Relaxed point defects in Bi4GeTe7 (P-3m1)

Each is one defect in a periodic cell, named by the atoms that it adds and removes. Nearby atoms may have rearranged, and its site needn't be the most stable one. Unless it was free, the lattice is the bulk crystal's, which may come from another functional.

Mg in place of one Bi atom (Bi27Ge7MgTe49, charge +1), relaxed in r2SCAN+rVV10:
84
Lattice="8.7186 7.5505 0 10.8983 -3.7753 0 -4.3593 0 -24.4363" pbc="T T T"
Te 6.534 1.199 -22.856
Te 4.407 -2.531 -22.827
Te 10.863 1.249 -22.831
Te -2.251 1.3 -22.83
Te 2.134 1.279 -22.763
Te 4.342 5.006 -22.835
Te 8.789 5.04 -22.783
Mg 6.515 -1.626 -21.076
Bi 2.092 -1.458 -20.882
Bi 0.134 2.376 -20.885
Bi 13.093 2.431 -20.661
Bi 4.496 2.517 -20.745
Bi 8.604 2.474 -20.726
Bi 6.487 6.36 -20.731
Te 5.094 -0.022 -19.07
Te 7.922 -0.029 -19.064
Te 15.238 3.791 -19.08
Te 0.024 -0.042 -19.039
Te 2.194 3.655 -19.009
Te 10.863 3.689 -18.993
Te 6.537 3.875 -18.997
Te 4.371 -2.468 -15.958
Te 8.724 -2.457 -15.966
Te 10.874 1.292 -15.965
Te 2.224 1.289 -15.95
Te 4.356 5.069 -15.939
Te 8.727 5.082 -15.943
Te 6.538 1.375 -15.829
Bi 2.188 -1.232 -14.21
Bi 6.542 -1.225 -14.199
Bi 10.9 -1.238 -14.221
Bi 13.073 2.549 -14.216
Bi 8.743 2.562 -14.167
Bi 6.534 6.328 -14.221
Bi 4.34 2.567 -14.15
Te 0.005 0.024 -12.161
Te 8.725 0.019 -12.152
Te 15.255 3.802 -12.163
Te 4.363 0.023 -12.143
Te 13.053 0.04 -12.13
Te 6.541 3.819 -12.135
Te 10.921 3.815 -12.125
Bi 8.733 -2.502 -10.113
Bi 2.179 1.279 -10.117
Bi 6.545 1.283 -10.112
Bi 10.901 1.285 -10.103
Bi 4.356 5.058 -10.115
Bi 8.727 5.057 -10.111
Bi 13.085 5.051 -10.105
Te 2.179 -1.25 -8.377
Te 6.548 -1.253 -8.382
Te 10.893 -1.255 -8.38
Te 4.352 2.527 -8.385
Te 8.71 2.533 -8.373
Te 13.074 2.523 -8.37
Te 6.533 6.299 -8.383
Te 0.003 0.022 -5.486
Te 4.365 0.013 -5.525
Te 8.725 0.03 -5.494
Te 13.075 0.019 -5.492
Te 6.539 3.818 -5.477
Te 10.894 3.819 -5.477
Te 15.268 3.806 -5.497
Bi 8.733 -2.519 -3.782
Bi 2.195 1.219 -3.787
Bi 6.505 1.247 -3.818
Bi 10.888 1.255 -3.774
Bi 15.232 1.265 -3.776
Bi 13.085 5.009 -3.771
Bi 8.714 5.016 -3.732
Te 10.9 -1.251 -1.696
Te 6.545 -1.225 -1.653
Te 4.373 2.539 -1.682
Te 8.717 2.519 -1.669
Te 13.077 2.542 -1.664
Te 17.434 2.532 -1.679
Te 10.92 6.316 -1.675
Ge 8.831 -0.176 -0.1
Ge 4.383 0.015 -0.115
Ge 10.767 3.578 -0.061
Ge 15.241 3.746 -0.08
Ge 8.782 7.475 -0.091
Ge 13.14 0.001 -0.038
Ge 6.473 3.86 -0.034

Mg in place of one Bi atom (Bi63Ge16MgTe112, charge -1), relaxed in r2SCAN+rVV10:
192
Lattice="17.4372 0 0 8.7186 15.1011 0 0 0 24.4363" pbc="T T T"
Ge 0 -0.001 0.001
Ge 4.36 -0.001 0
Ge 13.078 0 0
Ge 2.18 3.775 0.001
Ge 6.539 3.775 0
Ge 10.899 3.774 0.001
Ge 15.257 3.775 0.001
Ge 4.359 7.55 0
Ge 13.078 7.549 0
Ge 8.72 7.551 -0.001
Ge 17.437 7.551 0.001
Ge 6.539 11.326 0.001
Ge 10.899 11.326 0
Ge 15.259 11.326 0.003
Ge 19.615 11.327 0.003
Ge 17.438 15.098 0.003
Te 2.177 1.255 1.64
Te 6.536 1.254 1.64
Te 10.896 1.255 1.64
Te 15.255 1.254 1.641
Te 4.357 5.03 1.64
Te 8.717 5.031 1.64
Te 13.076 5.03 1.641
Te 17.435 5.03 1.64
Te 6.537 8.805 1.641
Te 10.896 8.805 1.641
Te 15.255 8.805 1.64
Te 19.614 8.806 1.64
Te 8.717 12.581 1.64
Te 13.076 12.581 1.64
Te 17.434 12.581 1.644
Te 21.794 12.581 1.641
Bi 4.355 2.511 3.729
Bi 8.719 2.511 3.722
Bi 13.082 2.512 3.729
Bi 17.438 2.513 3.728
Bi 6.538 6.287 3.721
Bi 10.899 6.287 3.722
Bi 15.261 6.285 3.728
Bi 19.614 6.286 3.729
Bi 8.719 10.066 3.721
Bi 13.08 10.065 3.721
Bi 17.439 10.059 3.728
Bi 21.795 10.065 3.722
Bi 10.898 13.843 3.729
Bi 15.253 13.844 3.729
Bi 19.624 13.843 3.73
Bi 23.978 13.843 3.73
Te 2.175 3.766 5.462
Te 6.534 3.765 5.455
Te 10.893 3.766 5.456
Te 15.254 3.766 5.462
Te 4.354 7.542 5.455
Te 8.714 7.542 5.452
Te 13.074 7.542 5.455
Te 17.433 7.54 5.462
Te 6.534 11.317 5.456
Te 10.895 11.317 5.455
Te 15.253 11.317 5.457
Te 19.613 11.318 5.459
Te 8.714 15.094 5.463
Te 13.07 15.094 5.465
Te 17.433 15.093 5.459
Te 21.797 15.096 5.465
Te 6.537 1.259 8.431
Te 10.919 1.26 8.431
Te 4.356 5.026 8.42
Te 8.727 5.034 8.428
Te 13.098 5.026 8.422
Te 6.547 8.811 8.429
Te 10.906 8.811 8.428
Te 15.268 8.8 8.433
Te 19.619 8.803 8.431
Te 8.728 12.601 8.423
Te 13.077 12.596 8.437
Te 17.444 12.586 8.432
Te 21.814 12.597 8.431
Te 2.074 1.328 8.553
Te 15.388 1.329 8.554
Te 17.444 4.904 8.552
Bi 19.589 6.255 10.148
Bi 4.319 2.503 10.153
Bi 8.726 2.511 10.157
Bi 13.137 2.501 10.151
Bi 6.534 6.284 10.161
Bi 10.918 6.283 10.162
Bi 15.3 6.252 10.15
Bi 8.726 10.08 10.163
Bi 13.087 10.067 10.158
Bi 17.443 10.061 10.159
Bi 21.799 10.068 10.157
Bi 15.26 13.845 10.161
Bi 19.629 13.845 10.159
Bi 10.89 13.896 10.156
Bi 23.999 13.893 10.152
Mg 17.448 2.522 10.267
Te 17.438 0.081 12.176
Te 15.334 3.726 12.171
Te 19.553 3.731 12.168
Te 6.544 3.77 12.214
Te 10.902 3.77 12.212
Te 4.36 7.547 12.211
Te 8.724 7.545 12.2
Te 13.082 7.548 12.212
Te 17.441 7.548 12.216
Te 6.541 11.321 12.211
Te 10.903 11.321 12.213
Te 15.26 11.322 12.213
Te 19.62 11.323 12.212
Te 13.085 15.097 12.22
Te 17.441 15.098 12.214
Te 21.798 15.097 12.219
Bi 4.347 5.019 14.23
Bi 8.72 5.02 14.241
Bi 13.096 5.018 14.227
Bi 17.439 5.017 14.248
Bi 6.534 8.8 14.238
Bi 10.901 8.801 14.243
Bi 8.719 12.597 14.226
Bi 2.172 1.255 14.251
Bi 6.541 1.257 14.263
Bi 10.901 1.258 14.261
Bi 15.265 1.254 14.256
Bi 15.252 8.798 14.258
Bi 19.623 8.798 14.258
Bi 13.072 12.574 14.261
Bi 17.438 12.577 14.263
Bi 21.804 12.575 14.26
Te 4.351 2.511 15.986
Te 8.719 2.513 15.995
Te 13.083 2.513 15.988
Te 17.437 2.51 16.006
Te 6.522 6.271 15.972
Te 10.918 6.271 15.971
Te 15.259 6.275 15.982
Te 19.616 6.274 15.984
Te 8.717 10.079 15.967
Te 13.071 10.054 15.994
Te 17.437 10.054 15.993
Te 21.801 10.055 15.992
Te 10.891 13.836 15.986
Te 15.255 13.834 15.995
Te 19.618 13.834 15.994
Te 23.981 13.834 15.989
Te 0.006 0.006 18.981
Te 4.365 0.008 18.978
Te 8.724 0.007 18.978
Te 13.083 0.007 18.979
Te 2.187 3.783 18.981
Te 6.544 3.782 18.978
Te 10.905 3.783 18.977
Te 15.262 3.783 18.981
Te 4.364 7.557 18.978
Te 8.725 7.557 18.973
Te 13.085 7.557 18.98
Te 17.443 7.558 18.979
Te 6.545 11.334 18.977
Te 10.904 11.334 18.979
Te 15.263 11.333 18.978
Te 19.622 11.333 18.979
Bi 2.18 1.261 20.714
Bi 6.54 1.262 20.714
Bi 10.898 1.262 20.714
Bi 15.257 1.26 20.714
Bi 4.361 5.037 20.713
Bi 8.719 5.038 20.709
Bi 13.077 5.037 20.714
Bi 17.438 5.037 20.714
Bi 6.541 8.811 20.708
Bi 10.897 8.81 20.713
Bi 15.258 8.812 20.714
Bi 19.618 8.812 20.714
Bi 8.719 12.585 20.714
Bi 13.078 12.586 20.713
Bi 17.437 12.587 20.715
Bi 21.797 12.585 20.714
Te 4.362 2.519 22.795
Te 8.722 2.52 22.794
Te 13.082 2.52 22.796
Te 17.44 2.519 22.796
Te 6.545 6.296 22.795
Te 10.9 6.293 22.796
Te 15.26 6.294 22.796
Te 19.62 6.294 22.796
Te 8.72 10.069 22.796
Te 13.081 10.069 22.794
Te 17.442 10.069 22.792
Te 21.802 10.069 22.793
Te 10.901 13.844 22.795
Te 15.261 13.845 22.792
Te 19.622 13.845 22.792
Te 23.98 13.845 22.796

One Bi vacancy (Bi27Ge7Te49, net moment 1 μB), relaxed in r2SCAN+D4:
83
Lattice="8.7333 7.5632 0 10.9166 -3.7816 0 -4.3666 0 -24.6132" pbc="T T T"
Ge 4.523 -0.202 -24.59
Ge -0.152 0.138 -24.558
Ge 6.497 3.481 -24.598
Ge 2.299 3.713 -24.589
Ge 11.228 3.754 -24.591
Ge 8.988 0.006 -24.523
Te 4.398 -2.546 -22.924
Te 6.521 1.248 -22.943
Te -2.222 1.308 -22.934
Te 2.147 1.299 -22.902
Te 10.962 1.299 -22.893
Te 4.332 5.065 -22.927
Te 8.683 5.099 -22.84
Bi 6.706 6.221 -20.961
Bi 2.24 -1.376 -20.924
Bi 0.095 2.447 -20.911
Bi 8.775 2.446 -20.881
Bi 4.447 2.5 -20.926
Bi 13.332 2.496 -20.674
Te 6.575 -1.38 -20.245
Te 0.046 -0.025 -19.17
Te 10.943 3.726 -19.168
Te 6.569 3.794 -19.176
Te 4.425 -0.012 -19.083
Te 2.194 3.751 -19.138
Te 8.697 -0.013 -19.049
Te 8.671 -2.517 -16.121
Te 2.152 1.272 -16.12
Te 6.507 1.296 -16.094
Te 10.861 1.277 -16.116
Te 13.076 5.046 -16.122
Te 4.325 5.086 -16.123
Te 8.691 5.059 -16.111
Bi 2.147 -1.25 -14.398
Bi 6.509 -1.246 -14.392
Bi 10.866 -1.246 -14.403
Bi 4.326 2.546 -14.387
Bi 8.694 2.544 -14.376
Bi 13.072 2.541 -14.392
Bi 6.509 6.32 -14.392
Te -0.034 0.016 -12.337
Te 4.323 0.032 -12.34
Te 8.698 0.013 -12.338
Te 13.045 0.016 -12.336
Te 6.505 3.802 -12.327
Te 10.874 3.806 -12.329
Te 15.237 3.801 -12.339
Bi 8.698 -2.504 -10.267
Bi 2.143 1.278 -10.278
Bi 6.509 1.282 -10.275
Bi 10.876 1.28 -10.275
Bi 4.326 5.061 -10.273
Bi 8.698 5.061 -10.273
Bi 13.059 5.062 -10.274
Te 2.145 -1.239 -8.55
Te 6.51 -1.243 -8.553
Te 4.327 2.542 -8.552
Te 8.691 2.54 -8.551
Te 13.058 2.545 -8.555
Te 10.876 -1.24 -8.55
Te 6.507 6.323 -8.546
Te 0.002 0.021 -5.459
Te 4.355 -0.011 -5.463
Te 8.719 -0.006 -5.467
Te 13.093 0.021 -5.468
Te 6.536 3.788 -5.461
Te 10.916 3.776 -5.467
Te 15.267 3.798 -5.457
Bi 6.581 1.18 -3.758
Bi 15.291 1.267 -3.777
Bi 8.778 5.01 -3.791
Bi 8.754 -2.497 -3.688
Bi 2.217 1.196 -3.738
Bi 10.986 1.252 -3.729
Bi 13.16 4.998 -3.689
Te 6.535 -1.266 -1.68
Te 10.888 -1.281 -1.659
Te 8.696 2.546 -1.657
Te 13.047 2.53 -1.671
Te 10.889 6.368 -1.667
Te 17.483 2.528 -1.636
Te 4.382 2.572 -1.633
Ge 0.13 -0.046 -0.04

Pb in place of one Bi atom (Bi27Ge7PbTe49, charge -1), relaxed in r2SCAN+rVV10:
84
Lattice="8.718 7.55 0 10.8975 -3.775 0 -4.359 0 -24.4483" pbc="T T T"
Ge -0.001 0.002 -24.446
Te 4.358 -2.533 -22.817
Te -2.183 1.248 -22.816
Te 2.176 1.244 -22.815
Te 6.527 1.24 -22.815
Te 10.895 1.245 -22.816
Te 4.354 5.023 -22.814
Te 8.714 5.022 -22.817
Bi 2.184 -1.267 -20.726
Bi 6.544 -1.269 -20.72
Bi 0.004 2.506 -20.726
Bi 4.366 2.508 -20.723
Bi 8.724 2.505 -20.73
Bi 13.081 2.512 -20.722
Bi 6.544 6.283 -20.727
Te 0.008 -0.037 -18.989
Te 4.359 -0.032 -18.978
Te 8.713 -0.034 -18.976
Te 2.173 3.747 -18.982
Te 10.88 3.738 -18.987
Te 15.255 3.745 -18.974
Te 6.535 3.756 -18.99
Te 8.799 -2.538 -16.059
Te 6.542 1.347 -16.058
Te 13.017 5.009 -16.065
Te 2.212 1.271 -16.015
Te 10.893 1.256 -16.017
Te 4.36 5.067 -16.014
Te 8.727 5.052 -16.006
Bi 2.209 -1.278 -14.296
Pb 6.542 -1.262 -14.328
Bi 10.888 -1.282 -14.292
Bi 4.389 2.517 -14.29
Bi 8.693 2.503 -14.293
Bi 13.067 2.543 -14.294
Bi 6.548 6.32 -14.293
Te -0.001 -0.009 -12.22
Te 4.349 0.005 -12.192
Te 8.75 0.002 -12.189
Te 15.259 3.746 -12.194
Te 2.186 3.773 -12.21
Te 6.55 3.768 -12.221
Te 10.906 3.776 -12.216
Bi 8.728 -2.528 -10.175
Bi 6.542 1.25 -10.179
Bi 10.896 1.228 -10.179
Bi 2.209 1.251 -10.189
Bi 4.352 5.039 -10.187
Bi 8.724 5.026 -10.158
Bi 13.085 5.013 -10.175
Te 6.539 -1.283 -8.441
Te 10.886 -1.282 -8.429
Te 4.359 2.481 -8.431
Te 8.714 2.494 -8.432
Te 13.092 2.494 -8.423
Te 6.541 6.263 -8.429
Te 10.898 6.265 -8.432
Te 0.006 0.032 -5.469
Te 4.365 0.027 -5.465
Te 8.721 0.033 -5.466
Te 13.084 0.028 -5.466
Te 6.54 3.803 -5.466
Te 10.905 3.805 -5.468
Te 15.264 3.805 -5.464
Bi 8.712 -2.507 -3.723
Bi 2.175 1.266 -3.722
Bi 6.534 1.267 -3.719
Bi 10.893 1.266 -3.724
Bi 15.25 1.266 -3.72
Bi 8.714 5.042 -3.727
Bi 13.073 5.043 -3.719
Te 6.544 -1.249 -1.634
Te 10.904 -1.245 -1.637
Te 4.365 2.53 -1.634
Te 8.725 2.527 -1.636
Te 13.081 2.526 -1.634
Te 17.443 2.527 -1.637
Te 10.905 6.299 -1.635
Ge 8.721 0 -0.001
Ge 13.074 -0.002 0.002
Ge 6.54 3.774 -0.003
Ge 10.897 3.776 0.002
Ge 15.257 3.773 -0.003
Ge 19.612 3.775 0.001

One Ge vacancy (Bi28Ge6Te49), relaxed in r2SCAN+D4:
83
Lattice="8.7333 7.5632 0 10.9166 -3.7816 0 -4.3666 0 -24.6132" pbc="T T T"
Ge 8.658 -0.038 -24.599
Ge 10.999 3.743 -24.604
Ge 6.533 3.885 -24.592
Te 4.351 -2.512 -22.994
Te 6.565 1.229 -22.966
Te -2.164 1.276 -22.994
Te 2.182 1.26 -22.967
Te 10.939 1.293 -22.971
Te 4.369 5.028 -22.996
Te 8.698 5.047 -22.971
Bi 2.282 -1.275 -20.988
Bi -0.064 2.449 -20.984
Bi 4.33 2.62 -20.987
Bi 8.728 2.525 -20.917
Bi 6.579 6.31 -20.851
Bi 6.526 -1.232 -20.846
Bi 13.084 2.5 -20.84
Te 0.01 0.01 -19.186
Te 4.356 0.008 -19.185
Te 8.729 0.002 -19.18
Te 2.188 3.773 -19.183
Te 6.553 3.788 -19.181
Te 10.918 3.782 -19.177
Te 15.285 3.782 -19.141
Te 8.731 -2.521 -16.105
Te 2.183 1.259 -16.1
Te 6.548 1.259 -16.103
Te 10.919 1.259 -16.104
Te 4.368 5.044 -16.104
Te 8.733 5.044 -16.104
Te 13.1 5.039 -16.104
Bi 2.185 -1.265 -14.378
Bi 6.55 -1.264 -14.377
Bi 10.915 -1.261 -14.378
Bi 4.368 2.523 -14.376
Bi 8.735 2.52 -14.377
Bi 13.103 2.521 -14.374
Bi 6.547 6.303 -14.376
Te 0.002 -0.001 -12.309
Te 4.367 0.001 -12.307
Te 8.731 -0.001 -12.307
Te 2.184 3.78 -12.308
Te 6.553 3.779 -12.308
Te 10.917 3.778 -12.308
Te 15.283 3.78 -12.306
Bi 8.737 -2.524 -10.239
Bi 2.181 1.257 -10.241
Bi 6.549 1.259 -10.239
Bi 10.916 1.256 -10.239
Bi 4.369 5.04 -10.238
Bi 8.734 5.043 -10.238
Bi 13.099 5.045 -10.238
Te 2.184 -1.261 -8.511
Te 6.552 -1.265 -8.511
Te 10.917 -1.265 -8.511
Te 4.366 2.519 -8.511
Te 8.737 2.52 -8.513
Te 13.101 2.52 -8.515
Te 6.553 6.3 -8.511
Te -0.004 0.001 -5.474
Te 4.362 0.002 -5.438
Te 8.728 -0.003 -5.435
Te 13.092 0.01 -5.434
Te 6.551 3.781 -5.437
Te 10.925 3.778 -5.431
Te 15.27 3.775 -5.429
Bi 8.7 -2.521 -3.763
Bi 2.191 1.289 -3.774
Bi 8.75 5.018 -3.77
Bi 6.549 1.263 -3.702
Bi 10.949 1.166 -3.628
Bi 15.34 1.339 -3.63
Bi 12.997 5.06 -3.631
Te 6.586 -1.266 -1.645
Te 10.912 -1.242 -1.621
Te 4.342 2.49 -1.645
Te 13.103 2.521 -1.649
Te 17.444 2.506 -1.623
Te 8.717 2.551 -1.648
Te 10.928 6.295 -1.621
Ge 8.737 -0.091 -0.024
Ge 4.274 0.05 -0.011
Ge 6.619 3.83 -0.018

One Te vacancy (Bi28Ge7Te48, charge +2), loosely relaxed in r2SCAN+rVV10:
83
Lattice="8.718 7.55 0 10.8975 -3.775 0 -4.359 0 -24.4483" pbc="T T T"
Ge -0.135 0.096 -24.323
Ge 4.49 0.087 -24.334
Ge 10.878 3.631 -24.303
Te 4.357 -2.532 -22.817
Te -2.143 1.242 -22.841
Te 6.488 1.225 -22.846
Te 2.164 1.264 -22.801
Te 10.88 1.285 -22.842
Te 4.351 5.013 -22.822
Te 8.702 5.007 -22.816
Bi 2.185 -1.268 -20.748
Bi 4.337 2.527 -20.711
Bi 13.106 2.52 -20.717
Bi 6.545 6.259 -20.707
Bi 6.486 -1.256 -20.643
Bi 0.013 2.466 -20.624
Bi 8.76 2.539 -20.627
Te 0.002 -0.07 -18.963
Te 4.322 -0.026 -18.963
Te 8.704 -0.03 -18.951
Te 15.254 3.744 -18.971
Te 2.179 3.762 -18.963
Te 6.526 3.754 -18.965
Te 10.918 3.758 -18.956
Te 4.359 -2.496 -16.003
Te 8.724 -2.496 -16.01
Te 2.184 1.282 -16.008
Te 6.542 1.28 -16.002
Te 10.9 1.278 -16.001
Te 4.363 5.058 -16
Te 8.717 5.054 -16.003
Bi 2.173 -1.251 -14.269
Bi 6.538 -1.253 -14.271
Bi 10.892 -1.253 -14.269
Bi 4.356 2.523 -14.264
Bi 8.717 2.523 -14.262
Bi 13.075 2.523 -14.263
Bi 6.533 6.297 -14.264
Te -0.003 -0.001 -12.216
Te 4.36 -0.002 -12.22
Te 8.715 -0.002 -12.22
Te 13.073 -0.001 -12.223
Te 6.537 3.776 -12.223
Te 10.898 3.78 -12.218
Te 15.25 3.777 -12.213
Bi 8.723 -2.521 -10.178
Bi 2.181 1.253 -10.183
Bi 6.535 1.252 -10.172
Bi 10.898 1.253 -10.178
Bi 4.355 5.027 -10.183
Bi 8.715 5.029 -10.181
Bi 13.079 5.027 -10.167
Te 6.538 -1.279 -8.441
Te 10.896 -1.283 -8.448
Te 4.351 2.499 -8.446
Te 8.721 2.502 -8.437
Te 13.069 2.492 -8.444
Te 6.529 6.26 -8.446
Te 10.873 6.277 -8.439
Te 4.336 0.041 -5.552
Te -0.043 0.035 -5.46
Te 8.751 0.039 -5.537
Te 13.078 0.035 -5.486
Te 6.55 3.775 -5.464
Te 10.947 3.841 -5.454
Te 15.266 3.77 -5.544
Bi 6.541 1.284 -3.864
Bi 8.733 -2.52 -3.831
Bi 13.073 5.041 -3.836
Bi 10.903 1.235 -3.719
Bi 2.214 1.296 -3.73
Bi 15.213 1.277 -3.727
Bi 8.716 5.047 -3.619
Te 10.908 -1.25 -1.677
Te 4.349 2.529 -1.677
Te 8.709 2.525 -1.668
Te 13.069 2.53 -1.671
Te 17.457 2.526 -1.656
Te 10.9 6.296 -1.664
Ge 13.078 0.008 -0.114
Ge 6.58 3.784 -0.031
Ge 10.885 3.805 -0.039
Ge 8.698 7.524 -0.04

One Te vacancy (Bi28Ge7Te48), relaxed in r2SCAN+rVV10:
83
Lattice="8.718 7.55 0 10.8975 -3.775 0 -4.359 0 -24.4483" pbc="T T T"
Ge -4.349 0.001 -24.434
Ge -0.003 -0.002 -24.419
Ge 4.352 0.005 -24.433
Ge 8.724 0.008 -24.438
Ge 2.192 3.782 -24.443
Ge 6.539 3.773 -24.428
Ge 10.913 3.776 -24.422
Te 4.354 -2.524 -22.792
Te -2.184 1.246 -22.788
Te 2.176 1.245 -22.793
Te 6.532 1.25 -22.787
Te 10.897 1.251 -22.79
Te 4.36 5.023 -22.792
Te 8.721 5.023 -22.786
Bi 2.193 -1.266 -20.714
Bi 6.555 -1.267 -20.71
Bi 0.013 2.507 -20.72
Bi 4.37 2.505 -20.718
Bi 8.729 2.501 -20.721
Bi 13.088 2.513 -20.716
Bi 6.553 6.28 -20.709
Te 0.003 -0.028 -18.971
Te 4.367 -0.024 -18.973
Te 8.722 -0.034 -18.978
Te 6.534 3.738 -18.982
Te 10.898 3.747 -18.979
Te 15.258 3.747 -18.974
Te 2.174 3.752 -18.987
Te 4.366 -2.472 -16.012
Te 8.737 -2.52 -16.005
Te 2.192 1.309 -16.044
Te 6.576 1.287 -15.997
Te 10.88 1.286 -16.021
Te 8.693 5.042 -16.025
Te 4.342 5.066 -16.021
Bi 6.563 -1.276 -14.276
Bi 10.901 -1.252 -14.297
Bi 2.141 -1.22 -14.34
Bi 4.373 2.541 -14.279
Bi 13.06 2.529 -14.296
Bi 8.743 2.531 -14.245
Bi 6.524 6.231 -14.243
Te 4.328 0.007 -12.268
Te 8.738 0.017 -12.257
Te 15.254 3.756 -12.264
Te -0.081 0.034 -12.178
Te 6.545 3.704 -12.201
Te 2.181 3.778 -12.237
Te 10.955 3.869 -12.166
Bi 8.612 -2.444 -10.197
Bi 6.519 0.984 -10.173
Bi 2.169 1.248 -10.186
Bi 4.372 4.994 -10.161
Bi 13.172 5.084 -10.222
Bi 10.91 1.277 -10.146
Bi 8.684 5.012 -10.13
Te 10.844 -1.275 -8.478
Te 4.39 2.425 -8.48
Te 8.662 2.43 -8.466
Te 13.101 2.549 -8.464
Te 6.503 6.341 -8.452
Te 10.932 6.254 -8.471
Te 4.388 0.017 -5.462
Te 8.693 0.017 -5.463
Te 13.083 0.03 -5.457
Te 6.536 3.813 -5.452
Te 10.898 3.808 -5.452
Te 15.257 3.845 -5.465
Te 0.007 0.037 -5.446
Bi 8.708 -2.499 -3.708
Bi 2.174 1.266 -3.709
Bi 6.533 1.27 -3.706
Bi 10.895 1.268 -3.723
Bi 15.249 1.275 -3.709
Bi 8.709 5.045 -3.713
Bi 13.071 5.048 -3.71
Te 6.541 -1.24 -1.624
Te 10.909 -1.243 -1.623
Te 4.363 2.54 -1.619
Te 8.731 2.536 -1.623
Te 13.076 2.527 -1.625
Te 17.44 2.527 -1.624
Te 10.902 6.311 -1.622

One Te vacancy (Bi28Ge7Te48, charge -2), loosely relaxed in r2SCAN+rVV10:
83
Lattice="8.718 7.55 0 10.8975 -3.775 0 -4.359 0 -24.4483" pbc="T T T"
Ge -0.011 -0.001 -24.438
Ge 8.731 0 -24.441
Ge 6.546 3.768 -24.441
Ge 10.912 3.788 -24.439
Te 4.356 -2.517 -22.805
Te -2.174 1.262 -22.81
Te 2.186 1.256 -22.81
Te 6.542 1.256 -22.805
Te 10.908 1.261 -22.805
Te 4.369 5.033 -22.804
Te 8.722 5.03 -22.804
Bi 2.193 -1.261 -20.713
Bi 6.555 -1.267 -20.701
Bi 0.015 2.512 -20.718
Bi 4.375 2.514 -20.713
Bi 8.731 2.513 -20.713
Bi 13.095 2.515 -20.704
Bi 6.553 6.293 -20.7
Te 0.014 -0.01 -18.971
Te 4.366 -0.025 -18.975
Te 8.73 -0.019 -18.97
Te 2.19 3.75 -18.976
Te 6.544 3.757 -18.973
Te 10.902 3.758 -18.975
Te 15.266 3.754 -18.961
Te 8.708 5.125 -16.057
Te 4.379 -2.499 -16.014
Te 8.755 -2.475 -16.026
Te 2.238 1.269 -16.013
Te 6.538 1.288 -16.036
Te 10.946 1.32 -16.003
Te 4.373 5.058 -16.024
Bi 10.962 -1.299 -14.278
Bi 6.547 -1.215 -14.316
Bi 13.07 2.548 -14.291
Bi 6.579 6.262 -14.285
Bi 2.11 -1.26 -14.184
Bi 4.38 2.5 -14.235
Bi 8.764 2.527 -14.204
Te -0.023 0.027 -12.262
Te 4.353 -0.018 -12.255
Te 8.786 0.033 -12.343
Te 10.871 3.748 -12.27
Te 6.566 3.805 -12.266
Te 2.202 3.768 -12.223
Te 15.345 3.863 -12.107
Bi 6.654 0.983 -10.235
Bi 2.119 1.228 -10.146
Bi 10.909 1.151 -10.117
Bi 4.474 4.932 -10.113
Bi 8.697 5.037 -10.137
Bi 13.217 4.942 -10.045
Bi 7.614 -2.123 -9.711
Te 10.804 -1.331 -8.471
Te 4.458 2.318 -8.494
Te 8.695 2.435 -8.48
Te 13.111 2.403 -8.42
Te 6.544 6.25 -8.438
Te 10.909 6.268 -8.406
Te 0.004 0.042 -5.484
Te 4.393 0.024 -5.488
Te 8.699 0.023 -5.5
Te 13.088 0.012 -5.506
Te 6.544 3.809 -5.496
Te 10.904 3.812 -5.485
Te 15.267 3.859 -5.507
Bi 10.91 1.271 -3.759
Bi 15.24 1.264 -3.761
Bi 8.702 5.051 -3.754
Bi 8.71 -2.497 -3.738
Bi 2.169 1.264 -3.739
Bi 6.543 1.282 -3.742
Bi 13.078 5.054 -3.734
Te 13.082 2.534 -1.653
Te 6.547 -1.232 -1.644
Te 10.92 -1.233 -1.641
Te 4.377 2.549 -1.644
Te 8.74 2.533 -1.641
Te 17.447 2.535 -1.643
Te 10.903 6.315 -1.64
Ge -0.003 0 -0.01
Ge 8.715 0.015 -0.002
Ge 6.549 3.778 -0.003
